Relaxed crystal structures

Rb2CuS2 (Immm), relaxed in r2SCAN+rVV10:
{"group": "Immm", "cell": {"a": 3.542, "b": 7.426, "c": 9.725}, "sites": [["Cu", "2a", 0, 0, 0], ["S", "4h", 0.5, 0.208, 0], ["Rb", "4j", 0.5, 0, 0.3119]]}

Rb4CuPdS4 (C2/m), relaxed in r2SCAN+rVV10:
{"group": "C2/m", "cell": {"a": 12.188, "b": 3.603, "c": 12.188, "beta": 105.94}, "sites": [["Cu", "2a", 0, 0, 0], ["Pd", "2d", 0, 0.5, 0.5], ["S", "4i", 0.605, 0, 0.1041], ["S", "4i", 0.1053, 0, 0.606], ["Rb", "4i", 0.6556, 0, 0.844], ["Rb", "4i", 0.1551, 0, 0.3453]]}

Rb2CuPd2S4 (Cmcm), relaxed in r2SCAN+rVV10:
{"group": "Cmcm", "cell": {"a": 13.408, "b": 10.407, "c": 6.128}, "sites": [["Cu", "4a", 0, 0, 0], ["Pd", "4b", 0, 0.5, 0], ["Pd", "4c", 0, 0.7573, 0.25], ["S", "8g", 0.1159, 0.9246, 0.25], ["S", "8g", 0.1153, 0.5861, 0.25], ["Rb", "8g", 0.3378, 0.753, 0.25]]}

Rb2CuPd2S4 (Fmmm), relaxed in r2SCAN+rVV10:
{"group": "Fmmm", "cell": {"a": 18.464, "b": 10.32, "c": 13.473}, "sites": [["Cu", "4b", 0.5, 0, 0], ["Cu", "8e", 0.25, 0.25, 0], ["Pd", "8g", 0.1721, 0, 0], ["Pd", "16o", 0.0852, 0.2566, 0], ["S", "32p", 0.1679, 0.1702, 0.1152], ["S", "16m", 0, 0.3334, 0.1153], ["Rb", "16n", 0.1656, 0, 0.3352], ["Rb", "8i", 0, 0, 0.1575]]}

Rb6Cu4Pd5S12 (C2/m), relaxed in r2SCAN+rVV10:
{"group": "C2/m", "cell": {"a": 6.092, "b": 13.469, "c": 15.972, "beta": 103.21}, "sites": [["Cu", "2a", 0, 0, 0], ["Cu", "2b", 0.5, 0, 0], ["Cu", "4i", 0.6726, 0, 0.3323], ["Pd", "4i", 0.1727, 0, 0.3322], ["Pd", "4i", 0.3439, 0, 0.1639], ["Pd", "2c", 0, 0, 0.5], ["S", "8j", 0.281, 0.1152, 0.0515], ["S", "8j", 0.3938, 0.1151, 0.2775], ["S", "8j", 0.9517, 0.1153, 0.3871], ["Rb", "8j", 0.3403, 0.3359, 0.1661], ["Rb", "4h", 0, 0.3375, 0.5]]}

Rb6Cu4Pd5S12 (C2/m), relaxed in r2SCAN+rVV10:
{"group": "C2/m", "cell": {"a": 16.132, "b": 13.625, "c": 5.907, "beta": 97.79}, "sites": [["Cu", "2a", 0, 0, 0], ["Cu", "2c", 0, 0, 0.5], ["Cu", "4i", 0.3319, 0, 0.663], ["Pd", "4i", 0.332, 0, 0.1628], ["Pd", "4i", 0.1633, 0, 0.8246], ["Pd", "2d", 0.5, 0, 0.5], ["S", "8j", 0.0537, 0.1141, 0.7706], ["S", "8j", 0.274, 0.1137, 0.8867], ["S", "8j", 0.3898, 0.1139, 0.4393], ["Rb", "4g", 0, 0.3372, 0], ["Rb", "8j", 0.3337, 0.3352, 0.6709]]}

Rb8Cu3Pd9S16 (P2/m), relaxed in r2SCAN+rVV10:
{"group": "P2/m", "cell": {"a": 6.137, "b": 13.353, "c": 10.464, "beta": 90.63}, "sites": [["Cu", "1a", 0, 0, 0], ["Cu", "1d", 0.5, 0, 0], ["Cu", "1g", 0.5, 0, 0.5], ["Pd", "1c", 0, 0, 0.5], ["Pd", "2m", 0.2584, 0, 0.2461], ["Pd", "1b", 0, 0.5, 0], ["Pd", "1e", 0.5, 0.5, 0], ["Pd", "1f", 0, 0.5, 0.5], ["Pd", "1h", 0.5, 0.5, 0.5], ["Pd", "2n", 0.7502, 0.5, 0.2501], ["S", "4o", 0.2517, 0.1156, 0.0777], ["S", "4o", 0.252, 0.1153, 0.4166], ["S", "4o", 0.7514, 0.3832, 0.0825], ["S", "4o", 0.7486, 0.3832, 0.4178], ["Rb", "4o", 0.2507, 0.3399, 0.2492], ["Rb", "4o", 0.754, 0.162, 0.2509]]}

Rb2CuPd2S4 (C2/m), relaxed in r2SCAN+rVV10:
{"group": "C2/m", "cell": {"a": 21.527, "b": 13.406, "c": 6.124, "beta": 104.73}, "sites": [["Cu", "2a", 0, 0, 0], ["Cu", "2c", 0, 0, 0.5], ["Cu", "4i", 0.248, 0, 0.7485], ["Pd", "4i", 0.2481, 0, 0.2478], ["Pd", "4i", 0.1225, 0, 0.8637], ["Pd", "4i", 0.3723, 0, 0.6328], ["Pd", "2b", 0.5, 0, 0], ["Pd", "2d", 0.5, 0, 0.5], ["S", "8j", 0.0383, 0.1156, 0.784], ["S", "8j", 0.2075, 0.1156, 0.958], ["S", "8j", 0.2884, 0.1158, 0.5381], ["S", "8j", 0.4574, 0.1155, 0.712], ["Rb", "8j", 0.1253, 0.339, 0.8697], ["Rb", "8j", 0.3752, 0.3366, 0.6295]]}

Rb6Cu2Pd7S12 (P2/m), relaxed in r2SCAN+rVV10:
{"group": "P2/m", "cell": {"a": 6.144, "b": 13.336, "c": 16.059, "beta": 101.89}, "sites": [["Cu", "1a", 0, 0, 0], ["Cu", "1d", 0.5, 0, 0], ["Cu", "2m", 0.673, 0, 0.3323], ["Pd", "2m", 0.1733, 0, 0.3322], ["Pd", "2m", 0.3439, 0, 0.1636], ["Pd", "1c", 0, 0, 0.5], ["Pd", "1b", 0, 0.5, 0], ["Pd", "1e", 0.5, 0.5, 0], ["Pd", "2n", 0.1677, 0.5, 0.3333], ["Pd", "2n", 0.6676, 0.5, 0.3334], ["Pd", "2n", 0.8341, 0.5, 0.1667], ["Pd", "1h", 0.5, 0.5, 0.5], ["S", "4o", 0.278, 0.1157, 0.0515], ["S", "4o", 0.397, 0.1154, 0.2771], ["S", "4o", 0.9494, 0.1156, 0.3872], ["S", "4o", 0.7795, 0.3832, 0.0549], ["S", "4o", 0.8883, 0.3832, 0.2785], ["S", "4o", 0.447, 0.3832, 0.3882], ["Rb", "4o", 0.335, 0.34, 0.1661], ["Rb", "2k", 0, 0.3402, 0.5], ["Rb", "4o", 0.8403, 0.1621, 0.1667], ["Rb", "2l", 0.5, 0.1607, 0.5]]}

Rb8Cu3Pd9S16 (Cm), relaxed in r2SCAN+rVV10:
{"group": "Cm", "cell": {"a": 21.641, "b": 13.382, "c": 6.159, "beta": 105.76}, "sites": [["Cu", "2a", 0, 0, 0], ["Cu", "2a", 0, 0, 0.5061], ["Cu", "2a", 0.2474, 0, 0.7533], ["Pd", "2a", 0.247, 0, 0.2519], ["Pd", "2a", 0.752, 0, 0.2602], ["Pd", "2a", 0.752, 0, 0.7604], ["Pd", "2a", 0.1216, 0, 0.8671], ["Pd", "2a", 0.8804, 0, 0.1358], ["Pd", "2a", 0.371, 0, 0.6413], ["Pd", "2a", 0.6251, 0, 0.3868], ["Pd", "2a", 0.4985, 0, 0.0139], ["Pd", "2a", 0.4982, 0, 0.5138], ["S", "4b", 0.0376, 0.1163, 0.7891], ["S", "4b", 0.9639, 0.1161, 0.2189], ["S", "4b", 0.2067, 0.1155, 0.9603], ["S", "4b", 0.7944, 0.1153, 0.0509], ["S", "4b", 0.2869, 0.116, 0.5437], ["S", "4b", 0.7098, 0.1158, 0.4698], ["S", "4b", 0.4562, 0.1156, 0.7239], ["S", "4b", 0.5404, 0.1158, 0.3041], ["Rb", "4b", 0.1247, 0.3411, 0.8843], ["Rb", "4b", 0.874, 0.3393, 0.1385], ["Rb", "4b", 0.3747, 0.3375, 0.632], ["Rb", "4b", 0.6242, 0.3367, 0.3768]]}

Rb8Cu5Pd7S16 (P-1), relaxed in r2SCAN+rVV10:
{"group": "P-1", "cell": {"a": 5.862, "b": 15.149, "c": 10.642, "alpha": 67.61, "beta": 97.98, "gamma": 84.51}, "sites": [["Cu", "1a", 0, 0, 0], ["Cu", "1d", 0.5, 0, 0], ["Cu", "2i", 0.5027, 0.249, 0.247], ["Cu", "1g", 0, 0.5, 0.5], ["Pd", "2i", 1.0029, 0.249, 0.2469], ["Pd", "1h", 0.5, 0.5, 0.5], ["Pd", "2i", 0.2588, 0.1224, 0.1213], ["Pd", "2i", 0.7512, 0.3749, 0.373], ["S", "2i", 0.308, 0.9547, 0.1847], ["S", "2i", 0.1932, 0.127, 0.8964], ["S", "2i", 0.3133, 0.119, 0.347], ["S", "2i", 0.1989, 0.291, 0.0597], ["S", "2i", 0.807, 0.2069, 0.4344], ["S", "2i", 0.6921, 0.3792, 0.1474], ["S", "2i", 0.8108, 0.37, 0.5988], ["S", "2i", 0.6951, 0.5429, 0.3123], ["Rb", "2i", 0.6672, 0.7471, 0.424], ["Rb", "2i", 0.1624, 0.9992, 0.6698], ["Rb", "2i", 0.6736, 0.2477, 0.9172], ["Rb", "2i", 0.1692, 0.497, 0.1707]]}

Rb2CuPd2S4 (Pm), relaxed in r2SCAN+rVV10:
{"group": "Pm", "cell": {"a": 6.16, "b": 13.444, "c": 10.338, "beta": 90.91}, "sites": [["Cu", "1a", 0, 0, 0], ["Cu", "1a", 0.5001, 0, 0], ["Cu", "1a", 0.501, 0, 0.5006], ["Cu", "1b", 0.7506, 0.5, 0.2505], ["Pd", "1a", 0.0008, 0, 0.5006], ["Pd", "1a", 0.2594, 0, 0.2465], ["Pd", "1a", 0.7412, 0, 0.7541], ["Pd", "1b", 0.0033, 0.5, 0.0059], ["Pd", "1b", 0.5015, 0.5, 0.0066], ["Pd", "1b", -0.0006, 0.5, 0.494], ["Pd", "1b", 0.4975, 0.5, 0.4947], ["Pd", "1b", 0.2502, 0.5, 0.7502], ["S", "2c", 0.2523, 0.115, 0.0766], ["S", "2c", 0.7477, 0.1152, 0.9237], ["S", "2c", 0.2523, 0.1148, 0.4184], ["S", "2c", 0.7495, 0.1149, 0.5826], ["S", "2c", 0.7548, 0.3839, 0.085], ["S", "2c", 0.2505, 0.3845, 0.9205], ["S", "2c", 0.7461, 0.3838, 0.416], ["S", "2c", 0.2503, 0.3844, 0.5798], ["Rb", "2c", 0.2514, 0.3359, 0.2494], ["Rb", "2c", 0.7496, 0.3402, 0.7512], ["Rb", "2c", 0.7545, 0.1622, 0.2513], ["Rb", "2c", 0.2464, 0.1637, 0.7494]]}

Rb2CuS2 (Immm), relaxed in r2SCANh:
{"group": "Immm", "cell": {"a": 3.563, "b": 7.48, "c": 9.8}, "sites": [["Cu", "2a", 0, 0, 0], ["S", "4h", 0.5, 0.207, 0], ["Rb", "4j", 0.5, 0, 0.3131]]}
